Relaxed crystal structures

Sr2ZnGeS5 (P4/nmm), relaxed in r2SCAN:
{"group": "P4/nmm", "origin": 2, "cell": {"a": 8.513, "c": 6.429}, "sites": [["Sr", "4d", 0, 0, 0], ["Zn", "2b", 0.75, 0.25, 0.5], ["Ge", "2c", 0.25, 0.25, 0.4269], ["S", "2c", 0.25, 0.25, 0.7766], ["S", "8i", 0.25, 0.523, 0.3004]]}

Sr2ZnGeS5 (Pbca), relaxed in r2SCAN:
{"group": "Pbca", "cell": {"a": 12.545, "b": 12.112, "c": 11.203}, "sites": [["Sr", "8c", 0.3044, 0.9746, 1], ["Sr", "8c", 0.1883, 0.7548, 0.2472], ["Zn", "8c", 0.0573, 0.1999, 0.9439], ["Ge", "8c", 0.0216, 0.0332, 0.2288], ["S", "8c", 0.9389, 0.1144, 0.0778], ["S", "8c", 0.0421, 0.135, 0.744], ["S", "8c", 0.9771, 0.3802, 0.8989], ["S", "8c", 0.2287, 0.2252, 0.9943], ["S", "8c", 0.1977, 0.0142, 0.2334]]}

Sr2ZnGeS5 (Pbca), relaxed in r2SCAN:
{"group": "Pbca", "cell": {"a": 12.721, "b": 12.153, "c": 11.399}, "sites": [["Sr", "8c", 0.3012, 0.9818, -0.0168], ["Sr", "8c", 0.2767, 0.2569, 0.2393], ["Ge", "8c", 0.0259, 0.2075, 0.939], ["Zn", "8c", 0.0683, 0.973, 0.7642], ["S", "8c", 0.9148, 0.1257, 0.0615], ["S", "8c", 0.0052, 0.1493, 0.7564], ["S", "8c", 0.9775, 0.3837, 0.9177], ["S", "8c", 0.1937, 0.2184, 0.9868], ["S", "8c", 0.2503, -0.0071, 0.7349]]}

Sr2ZnGeS5 (P21/c), relaxed in r2SCAN:
{"group": "P2_1/n", "cell": {"a": 6.066, "b": 12.701, "c": 11.685, "beta": 90.14}, "sites": [["Sr", "4e", 0.2624, 0.5369, 0.1179], ["Sr", "4e", 0.7622, 0.5473, 0.3719], ["Zn", "4e", 0.8298, 0.3423, 0.1626], ["Ge", "4e", 0.3331, 0.3346, 0.3474], ["S", "4e", 0.6777, 0.2494, 0.9962], ["S", "4e", 0.1986, 0.2894, 0.1787], ["S", "4e", 0.6898, 0.3048, 0.3443], ["S", "4e", 0.7658, 0.5174, 0.1236], ["S", "4e", 0.2657, 0.5072, 0.3764]]}

Sr2ZnGeS5 (Cmce), relaxed in r2SCAN:
{"group": "Cmce", "cell": {"a": 30.325, "b": 7.518, "c": 7.591}, "sites": [["Sr", "8d", 0.0612, 0, 0], ["Sr", "8d", 0.2206, 0, 0], ["Zn", "8d", 0.4537, 0, 0], ["Ge", "8d", 0.3503, 0, 0], ["S", "8f", 0, 0.1797, 0.3259], ["S", "16g", 0.1013, 0.1588, 0.6592], ["S", "16g", 0.1963, 0.1593, 0.3404]]}

Sr2ZnGeS5 (C2/c), relaxed in r2SCAN:
{"group": "C2/c", "cell": {"a": 9.419, "b": 7.52, "c": 33.344, "beta": 131.62}, "sites": [["Sr", "8f", -0.0071, 0.5136, 0.0511], ["Sr", "8f", 0.0509, 0.5505, 0.1784], ["Zn", "8f", 0.0085, -0.0041, 0.0476], ["Ge", "8f", 0.0152, 0.0288, 0.1444], ["S", "8f", 0.1645, 0.1774, 0.031], ["S", "8f", 0.176, 0.8463, 0.132], ["S", "8f", 0.8333, 0.1744, 0.0638], ["S", "8f", 0.2177, 0.1955, 0.2141], ["S", "8f", 0.8408, 0.8846, 0.1549]]}

Sr2ZnGeS5 (P21/c), relaxed in r2SCAN:
{"group": "P2_1/c", "cell": {"a": 6.302, "b": 11.984, "c": 11.466, "beta": 90.41}, "sites": [["Sr", "2a", 0, 0, 0], ["Sr", "2c", 0, 0, 0.5], ["Sr", "4e", 0.1037, 0.2455, 0.2478], ["Zn", "4e", 0.4052, 0.727, 0.0483], ["Ge", "4e", 0.4747, 0.5287, 0.7608], ["S", "4e", 0.0589, 0.7492, 0.5028], ["S", "4e", 0.1221, 0.5165, 0.7524], ["S", "4e", 0.3924, 0.1202, 0.5859], ["S", "4e", 0.3984, 0.1096, 0.8994], ["S", "4e", 0.4088, 0.6442, 0.2389]]}

Sr2ZnGeS5 (P21/c), relaxed in r2SCAN:
{"group": "P2_1/c", "cell": {"a": 12.569, "b": 12.076, "c": 11.22, "beta": 90.52}, "sites": [["Sr", "4e", 0.2978, 0.9868, 0.9937], ["Sr", "4e", 0.1923, 0.4665, 0.0051], ["Sr", "4e", 0.1955, 0.7506, 0.2459], ["Sr", "4e", 0.3138, 0.2561, 0.2499], ["Zn", "4e", 0.0533, 0.197, 0.9424], ["Zn", "4e", 0.4633, 0.5374, 0.218], ["Ge", "4e", 0.0216, 0.0347, 0.231], ["Ge", "4e", 0.4527, 0.709, 0.9399], ["S", "4e", 0.9367, 0.114, 0.0778], ["S", "4e", 0.0316, 0.1374, 0.7429], ["S", "4e", 0.974, 0.3788, 0.9004], ["S", "4e", 0.2235, 0.2236, 0.9945], ["S", "4e", 0.1984, 0.0186, 0.2362], ["S", "4e", 0.558, 0.6191, 0.0668], ["S", "4e", 0.4518, 0.6382, 0.7569], ["S", "4e", 0.5177, 0.8798, 0.9085], ["S", "4e", 0.2844, 0.7259, 0.9933], ["S", "4e", 0.2874, 0.5085, 0.2362]]}

Sr2ZnGeS5 (Pca21), relaxed in r2SCAN:
{"group": "Pca2_1", "cell": {"a": 12.027, "b": 6.293, "c": 11.393}, "sites": [["Sr", "4a", 0.9886, 0.5249, 0], ["Sr", "4a", 0.7548, 0.3912, 0.2477], ["Zn", "4a", 0.2157, 0.0972, 0.9532], ["Ge", "4a", 0.0299, 0.0292, 0.2519], ["S", "4a", 0.1149, 0.8952, 0.0944], ["S", "4a", 0.1426, 0.0868, 0.7568], ["S", "4a", 0.3837, 0.9061, 0.9109], ["S", "4a", 0.2395, 0.4446, 0.9957], ["S", "4a", 0.0169, 0.3822, 0.2472]]}

SrCaZnGeS5 (Pca21), relaxed in r2SCAN:
{"group": "Pca2_1", "cell": {"a": 11.735, "b": 6.295, "c": 11.125}, "sites": [["Ca", "4a", 0.9946, 0.5078, 0], ["Sr", "4a", 0.7543, 0.4022, 0.2492], ["Zn", "4a", 0.2212, 0.0817, 0.9591], ["Ge", "4a", 0.0232, 0.0176, 0.2523], ["S", "4a", 0.1069, 0.8757, 0.0904], ["S", "4a", 0.1542, 0.0862, 0.7557], ["S", "4a", 0.3898, 0.883, 0.9133], ["S", "4a", 0.2456, 0.4301, 0.9994], ["S", "4a", 0.0165, 0.3729, 0.2497]]}

SrCaZnGeS5 (Pbca), relaxed in r2SCAN:
{"group": "Pbca", "cell": {"a": 12.359, "b": 11.907, "c": 11.06}, "sites": [["Ca", "8c", 0.2939, 0.9781, 0.9976], ["Sr", "8c", 0.1941, 0.7543, 0.2476], ["Zn", "8c", 0.0491, 0.2069, 0.948], ["Ge", "8c", 0.0171, 0.0276, 0.2324], ["S", "8c", 0.9326, 0.1087, 0.0782], ["S", "8c", 0.0419, 0.145, 0.7441], ["S", "8c", 0.9682, 0.3882, 0.9047], ["S", "8c", 0.2235, 0.2316, 0.9966], ["S", "8c", 0.197, 0.0142, 0.2353]]}

Sr2ZnGeS5 (Pbca), relaxed in r2SCAN+rVV10:
{"group": "Pbca", "cell": {"a": 12.441, "b": 12.03, "c": 11.14}, "sites": [["Sr", "8c", 0.3045, 0.9735, 0.0001], ["Sr", "8c", 0.1897, 0.7555, 0.2475], ["Zn", "8c", 0.0564, 0.199, 0.9432], ["Ge", "8c", 0.0206, 0.033, 0.2293], ["S", "8c", 0.9366, 0.113, 0.0768], ["S", "8c", 0.0432, 0.1362, 0.741], ["S", "8c", 0.9761, 0.3794, 0.8998], ["S", "8c", 0.2285, 0.2236, 0.9949], ["S", "8c", 0.1979, 0.0144, 0.2334]]}

Sr2ZnGeS5 (P21/c), relaxed in r2SCAN:
{"group": "P2_1/c", "cell": {"a": 7.048, "b": 21.531, "c": 6.101, "beta": 107.44}, "sites": [["Sr", "4e", 0.1005, 0.1768, 0.1158], ["Sr", "4e", 0.3122, 0.0533, 0.6771], ["Zn", "4e", 0.4525, 0.7005, 0.684], ["Ge", "4e", 0.3082, 0.6156, 0.1326], ["S", "4e", 0.0761, 0.5615, 0.2125], ["S", "4e", 0.2179, 0.189, 0.6696], ["S", "4e", 0.2669, 0.6165, 0.7591], ["S", "4e", 0.2958, 0.7107, 0.2842], ["S", "4e", 0.4034, 0.0677, 0.2097]]}

Sr2ZnGeS5 (P21/c), relaxed in r2SCAN+rVV10:
{"group": "P2_1/c", "cell": {"a": 6.986, "b": 21.357, "c": 6.068, "beta": 107.49}, "sites": [["Sr", "4e", 0.1056, 0.1767, 0.1095], ["Sr", "4e", 0.3135, 0.0527, 0.6731], ["Zn", "4e", 0.4473, 0.6996, 0.6892], ["Ge", "4e", 0.3031, 0.6151, 0.1381], ["S", "4e", 0.0717, 0.5602, 0.2222], ["S", "4e", 0.2206, 0.1886, 0.6615], ["S", "4e", 0.2597, 0.6147, 0.7625], ["S", "4e", 0.29, 0.7109, 0.2887], ["S", "4e", 0.405, 0.0673, 0.2045]]}
